Relaxed structures: Fm-3m TiN(100) on Pm-3m ScPt3(100)

9 cells of TiN(100) on 5 of ScPt3(100), with [01-1] along [012]; the film is strained by −1.1% and −1.1% in the plane and +0.6% along its normal. The learned potential PET-MAD placed the film on the substrate, for up to three pairs of terminations. DFT then relaxed up to 6 Å on each side of the interface, with the rest of the substrate held and the rest of the film rigid, and the same atoms of each slab alone.

The interface (54 N, 45 Pt, 15 Sc and 54 Ti atoms), relaxed in r2SCAN+rVV10:
168
Lattice="3.9734 7.9469 0 -7.9469 3.9734 0 0 0 38.4" pbc="T T F"
Sc -7.946 3.972 7.696
Sc -3.973 3.972 7.696
Sc 0 3.972 7.696
Sc -3.973 7.946 7.696
Sc 0 7.946 7.696
Pt -1.989 1.986 7.772
Pt -5.963 5.959 7.772
Pt -1.989 5.959 7.772
Pt 1.984 5.959 7.772
Pt -1.989 9.933 7.772
Pt -3.973 1.986 9.717
Pt 0.001 1.986 9.717
Pt -5.961 3.974 9.717
Pt -1.987 3.974 9.717
Pt 1.986 3.974 9.717
Pt -3.973 5.96 9.717
Pt 0.001 5.96 9.717
Pt -1.987 7.948 9.717
Pt 1.986 7.948 9.717
Pt -3.973 9.933 9.717
Pt -1.987 1.988 11.714
Sc -3.975 3.972 11.713
Sc -0.002 3.972 11.713
Pt -5.96 5.961 11.714
Pt -1.987 5.961 11.714
Pt 1.987 5.961 11.714
Sc -3.975 7.946 11.713
Sc -0.002 7.946 11.713
Sc 3.971 7.946 11.713
Pt -1.987 9.935 11.714
Pt -3.988 1.995 13.695
Pt 0.013 1.978 13.695
Pt -5.961 3.974 13.679
Pt -1.979 3.988 13.695
Pt -3.971 5.971 13.682
Pt -0.001 5.96 13.679
Pt -5.95 7.944 13.682
Pt 1.978 7.933 13.695
Pt -1.999 7.951 13.682
Pt -3.977 9.923 13.682
Pt -1.987 1.987 15.644
Sc -3.978 4.008 15.644
Sc 0.033 3.978 15.645
Sc -0.034 7.942 15.643
Sc -3.97 11.887 15.644
Pt 1.999 5.902 15.692
Pt -5.902 5.975 15.692
Pt -2.001 6.019 15.691
Sc -3.975 7.948 15.735
Pt -2.046 9.922 15.691
Pt -0.001 1.989 17.544
Pt -1.99 3.974 17.542
Pt 1.987 7.947 17.543
Pt -0.001 9.932 17.541
Pt -5.961 3.974 17.6
Pt -0.002 5.962 17.6
Pt 1.968 3.945 17.762
Pt -3.944 5.944 17.76
Pt -1.971 7.979 17.758
Pt -4.004 9.952 17.76
Ti -3.973 7.956 19.829
Ti -5.372 5.313 19.925
Ti 1.331 5.381 19.924
Ti -1.33 6.562 19.929
Ti -2.579 10.599 19.928
Ti -0.059 2.702 19.997
Ti -2.692 3.928 19.999
N -3.328 5.957 20.029
N -5.974 7.311 20.027
Ti 2.689 8.016 19.997
N -1.974 8.604 20.029
Ti 0.055 9.241 19.997
N -4.62 9.957 20.028
N -4.622 3.326 20.132
N -7.3 4.642 20.131
N -0.659 4.632 20.131
N 0.657 7.31 20.131
N -1.988 1.998 20.172
N -0.001 2.665 22.124
N -2.655 3.984 22.125
N -5.304 5.315 22.096
N 1.33 5.313 22.095
N -1.332 6.628 22.096
N -3.974 7.957 22.051
N 2.654 7.958 22.124
N -0.001 9.277 22.125
N -2.646 10.6 22.096
Ti -1.988 1.997 22.211
Ti -4.655 3.324 22.183
Ti -7.268 4.645 22.182
Ti -0.66 4.664 22.182
Ti -3.333 5.988 22.165
Ti -5.944 7.316 22.165
Ti 0.66 7.278 22.182
Ti -2.004 8.6 22.166
Ti -4.617 9.927 22.165
N -1.987 1.998 24.32
Ti -0.003 2.659 24.27
N -4.637 3.321 24.307
Ti -2.649 3.982 24.27
N -7.285 4.647 24.306
N -0.664 4.647 24.307
Ti -5.301 5.305 24.267
Ti 1.32 5.311 24.267
N -3.315 5.974 24.284
Ti -1.322 6.631 24.266
N -5.959 7.299 24.283
N 0.662 7.295 24.307
Ti -3.975 7.957 24.271
Ti 2.647 7.96 24.27
N -1.99 8.617 24.284
Ti 0.002 9.283 24.271
N -4.634 9.942 24.283
Ti -2.648 10.61 24.266
Ti -1.988 1.999 26.412
N 0.001 2.659 26.381
Ti -4.636 3.323 26.412
N -2.648 3.984 26.381
Ti -7.285 4.648 26.412
Ti -0.663 4.648 26.412
N -5.297 5.308 26.381
N 1.325 5.308 26.381
Ti -3.312 5.972 26.412
N -1.324 6.633 26.381
Ti -5.961 7.297 26.412
Ti 0.661 7.297 26.412
N -3.973 7.957 26.381
N 2.65 7.957 26.381
Ti -1.988 8.621 26.412
N 0.001 9.281 26.381
Ti -4.636 9.945 26.412
N -2.648 10.606 26.381
N -1.986 1.996 28.519
Ti -0.001 2.659 28.498
N -4.635 3.321 28.519
Ti -2.65 3.984 28.498
N -7.284 4.645 28.519
N -0.661 4.645 28.519
Ti -5.299 5.308 28.498
Ti 1.323 5.308 28.498
N -3.31 5.97 28.519
Ti -1.326 6.633 28.498
N -5.959 7.294 28.519
N 0.663 7.294 28.519
Ti -3.974 7.957 28.498
Ti 2.648 7.957 28.498
N -1.986 8.619 28.519
Ti -0.001 9.282 28.498
N -4.635 9.943 28.519
Ti -2.65 10.606 28.498
Ti -1.986 1.997 30.51
Ti -4.635 3.321 30.51
Ti -7.284 4.646 30.51
Ti -0.662 4.646 30.51
Ti -3.311 5.97 30.51
Ti -5.96 7.295 30.51
Ti 0.663 7.295 30.51
Ti -1.986 8.619 30.51
Ti -4.635 9.944 30.51
N 0.001 2.661 30.704
N -2.648 3.985 30.704
N -5.297 5.31 30.704
N 1.326 5.31 30.704
N -1.323 6.634 30.704
N -3.972 7.959 30.704
N 2.65 7.959 30.704
N 0.001 9.283 30.704
N -2.648 10.607 30.704

The strained slab of Fm-3m TiN(100) alone (54 N and 54 Ti atoms), relaxed in r2SCAN+rVV10:
108
Lattice="3.9734 7.9469 0 -7.9469 3.9734 0 0 0 24" pbc="T T F"
N -1.986 2.002 6.663
N -4.635 3.326 6.663
N -7.284 4.65 6.663
N -0.661 4.65 6.663
N -3.31 5.975 6.663
N -5.959 7.299 6.663
N 0.663 7.299 6.663
N -1.986 8.624 6.663
N -4.635 9.948 6.663
Ti 0.001 2.664 6.843
Ti -2.648 3.988 6.843
Ti -5.297 5.313 6.843
Ti 1.325 5.313 6.843
Ti -1.323 6.637 6.843
Ti -3.973 7.962 6.843
Ti 2.65 7.962 6.843
Ti 0.001 9.286 6.843
Ti -2.648 10.611 6.843
N 0.001 2.664 8.818
N -2.648 3.989 8.818
N -5.297 5.313 8.818
N 1.325 5.313 8.818
N -1.323 6.637 8.818
N -3.972 7.962 8.818
N 2.65 7.962 8.818
N 0.001 9.286 8.818
N -2.648 10.611 8.818
Ti -1.986 2.002 8.883
Ti -4.634 3.326 8.882
Ti -7.284 4.651 8.882
Ti -0.661 4.651 8.882
Ti -3.311 5.975 8.882
Ti -5.959 7.3 8.882
Ti 0.664 7.3 8.883
Ti -1.986 8.624 8.883
Ti -4.635 9.948 8.883
Ti 0.001 2.664 10.926
Ti -2.648 3.988 10.926
Ti -5.297 5.313 10.926
Ti 1.326 5.313 10.926
Ti -1.323 6.637 10.926
Ti -3.973 7.962 10.926
Ti 2.65 7.962 10.926
Ti 0.001 9.286 10.926
Ti -2.648 10.611 10.926
N -1.986 2.002 10.98
N -4.635 3.326 10.98
N -7.284 4.651 10.98
N -0.661 4.651 10.98
N -3.31 5.975 10.98
N -5.959 7.3 10.98
N 0.663 7.3 10.98
N -1.986 8.624 10.98
N -4.635 9.948 10.98
N 0.002 2.663 13.049
N -2.647 3.987 13.049
N -5.296 5.312 13.049
N 1.327 5.312 13.049
N -1.322 6.636 13.049
N -3.971 7.961 13.049
N 2.651 7.961 13.049
N 0.002 9.285 13.049
N -2.647 10.61 13.049
Ti -1.986 2.002 13.079
Ti -4.635 3.327 13.079
Ti -7.284 4.651 13.079
Ti -0.662 4.651 13.079
Ti -3.311 5.976 13.079
Ti -5.96 7.3 13.079
Ti 0.663 7.3 13.079
Ti -1.986 8.625 13.079
Ti -4.635 9.949 13.079
N -1.984 2 15.187
Ti 0 2.663 15.166
N -4.633 3.324 15.187
Ti -2.649 3.987 15.166
N -7.282 4.649 15.187
N -0.66 4.649 15.187
Ti -5.298 5.312 15.166
Ti 1.325 5.312 15.166
N -3.309 5.973 15.187
Ti -1.324 6.636 15.166
N -5.958 7.298 15.187
N 0.664 7.298 15.187
Ti -3.973 7.961 15.166
Ti 2.649 7.961 15.166
N -1.985 8.622 15.187
Ti 0 9.285 15.166
N -4.633 9.947 15.187
Ti -2.649 10.61 15.166
Ti -1.985 2.001 17.178
Ti -4.634 3.325 17.178
Ti -7.283 4.649 17.178
Ti -0.66 4.649 17.178
Ti -3.309 5.974 17.178
Ti -5.958 7.298 17.178
Ti 0.664 7.298 17.178
Ti -1.985 8.623 17.178
Ti -4.634 9.947 17.178
N 0.003 2.664 17.372
N -2.646 3.989 17.372
N -5.295 5.313 17.372
N 1.327 5.313 17.372
N -1.322 6.638 17.372
N -3.971 7.962 17.372
N 2.651 7.962 17.372
N 0.003 9.287 17.372
N -2.646 10.611 17.372

The interface (54 N, 45 Pt, 15 Sc and 54 Ti atoms), relaxed in r2SCAN+rVV10:
168
Lattice="3.9734 7.9469 0 -7.9469 3.9734 0 0 0 36" pbc="T T F"
Pt 0 1.985 6.519
Pt -5.961 3.972 6.519
Pt -1.988 3.972 6.519
Pt 1.986 3.972 6.519
Pt -3.973 5.959 6.519
Pt 0 5.959 6.519
Pt -1.988 7.945 6.519
Pt 1.986 7.945 6.519
Pt -3.973 9.932 6.519
Pt 0 9.932 6.519
Pt -1.987 1.986 8.434
Sc -7.945 3.973 8.372
Sc -3.971 3.973 8.372
Sc 0.002 3.973 8.372
Pt -5.96 5.96 8.434
Pt -1.987 5.96 8.434
Pt 1.986 5.96 8.434
Sc -3.971 7.947 8.372
Sc 0.002 7.947 8.372
Pt -1.987 9.933 8.434
Pt -3.974 1.986 10.398
Pt 0 1.986 10.398
Pt -5.961 3.972 10.397
Pt -1.987 3.973 10.397
Pt 1.986 3.972 10.397
Pt -3.974 5.959 10.398
Pt 0 5.959 10.398
Pt -1.987 7.946 10.397
Pt 1.986 7.946 10.397
Pt -3.974 9.933 10.398
Pt -1.99 1.968 12.363
Sc -3.974 3.973 12.367
Sc 0.024 3.987 12.362
Pt -5.958 5.976 12.363
Pt -1.97 5.957 12.363
Pt 1.986 5.958 12.39
Sc 0.015 7.922 12.362
Sc 3.95 7.929 12.362
Sc -3.99 7.969 12.362
Pt -2.004 9.936 12.363
Pt 0 1.983 14.296
Pt -6.004 3.981 14.317
Pt -1.944 3.962 14.314
Pt -3.965 6.003 14.315
Pt -1.988 7.947 14.296
Pt -0.011 9.89 14.315
Pt 0.038 5.908 14.428
Pt 1.935 7.906 14.428
Pt -5.911 7.983 14.43
Pt -4.013 9.982 14.43
Sc -3.97 3.976 16.035
Sc -0.104 0.179 16.325
Pt -2.046 2.035 16.308
Sc 0.094 3.783 16.323
Pt -5.905 5.905 16.314
Pt -2.037 5.902 16.309
Sc -0.185 7.847 16.321
Sc -3.789 8.044 16.327
Pt -1.934 9.99 16.313
Pt 1.981 5.952 16.666
N -0.598 0.593 18.776
Ti -1.39 2.648 18.792
N 0.576 3.347 18.776
Ti -6.58 5.263 18.804
N 1.975 5.942 18.787
Ti -2.678 6.547 18.794
N -0.621 7.341 18.779
N -3.375 8.515 18.773
Ti -1.32 9.305 18.802
Ti -0.083 5.358 18.869
Ti -5.385 7.857 18.865
Ti 1.39 8 18.871
Ti -3.913 10.502 18.868
N -3.344 1.982 18.97
N -5.956 3.314 18.968
N -2.016 4.594 18.969
N -4.625 5.923 18.967
Ti -3.987 3.951 19.074
N -1.342 2.629 20.949
N -6.627 5.28 20.949
N -0.007 5.3 20.931
N -2.659 6.596 20.949
N -5.33 7.932 20.929
N 1.333 7.923 20.931
N -1.337 9.259 20.95
N -3.99 10.557 20.93
Ti -0.641 0.647 20.976
Ti -3.303 1.927 21.038
Ti -6.014 3.272 21.037
Ti 0.616 3.291 20.973
N -3.986 3.954 21.026
Ti -1.958 4.634 21.036
Ti 1.976 5.94 20.973
Ti -4.664 5.983 21.036
Ti -0.678 7.299 20.975
Ti -3.321 8.555 20.973
N -0.675 0.635 23.108
N -3.323 1.969 23.138
Ti -1.324 2.62 23.102
N -5.97 3.292 23.138
N 0.652 3.3 23.107
Ti -3.985 3.954 23.105
N -1.999 4.617 23.138
Ti -6.646 5.288 23.101
Ti -0.021 5.282 23.089
N -4.648 5.939 23.137
N 1.975 5.941 23.088
Ti -2.652 6.615 23.102
N -0.666 7.264 23.107
Ti -5.313 7.919 23.089
Ti 1.318 7.937 23.088
N -3.33 8.591 23.107
Ti -1.346 9.24 23.102
Ti -3.976 10.572 23.089
Ti -0.674 0.644 25.233
Ti -3.323 1.968 25.233
N -1.335 2.628 25.202
Ti -5.972 3.292 25.233
Ti 0.65 3.292 25.233
N -3.984 3.953 25.202
Ti -1.999 4.617 25.233
N -6.633 5.277 25.202
N -0.011 5.278 25.202
Ti -4.648 5.941 25.233
Ti 1.975 5.941 25.233
N -2.659 6.602 25.202
Ti -0.674 7.266 25.233
N -5.308 7.926 25.202
N 1.314 7.926 25.202
Ti -3.323 8.59 25.233
N -1.335 9.251 25.202
N -3.984 10.575 25.202
N -0.673 0.641 27.34
N -3.322 1.966 27.34
Ti -1.337 2.629 27.319
N -5.971 3.29 27.34
N 0.652 3.29 27.34
Ti -3.986 3.953 27.319
N -1.997 4.615 27.34
Ti -6.635 5.278 27.319
Ti -0.012 5.278 27.319
N -4.646 5.939 27.34
N 1.976 5.939 27.34
Ti -2.661 6.602 27.319
N -0.673 7.264 27.34
Ti -5.31 7.926 27.319
Ti 1.312 7.927 27.319
N -3.322 8.588 27.34
Ti -1.337 9.251 27.319
Ti -3.986 10.575 27.319
Ti -0.673 0.642 29.331
Ti -3.322 1.966 29.331
Ti -5.971 3.291 29.331
Ti 0.652 3.291 29.331
Ti -1.997 4.615 29.331
Ti -4.646 5.94 29.331
Ti 1.976 5.94 29.331
Ti -0.673 7.264 29.331
Ti -3.322 8.589 29.331
N -1.335 2.63 29.525
N -3.983 3.954 29.525
N -6.632 5.279 29.525
N -0.01 5.279 29.525
N -2.659 6.603 29.525
N -5.308 7.928 29.525
N 1.314 7.928 29.525
N -1.335 9.252 29.525
N -3.983 10.577 29.525
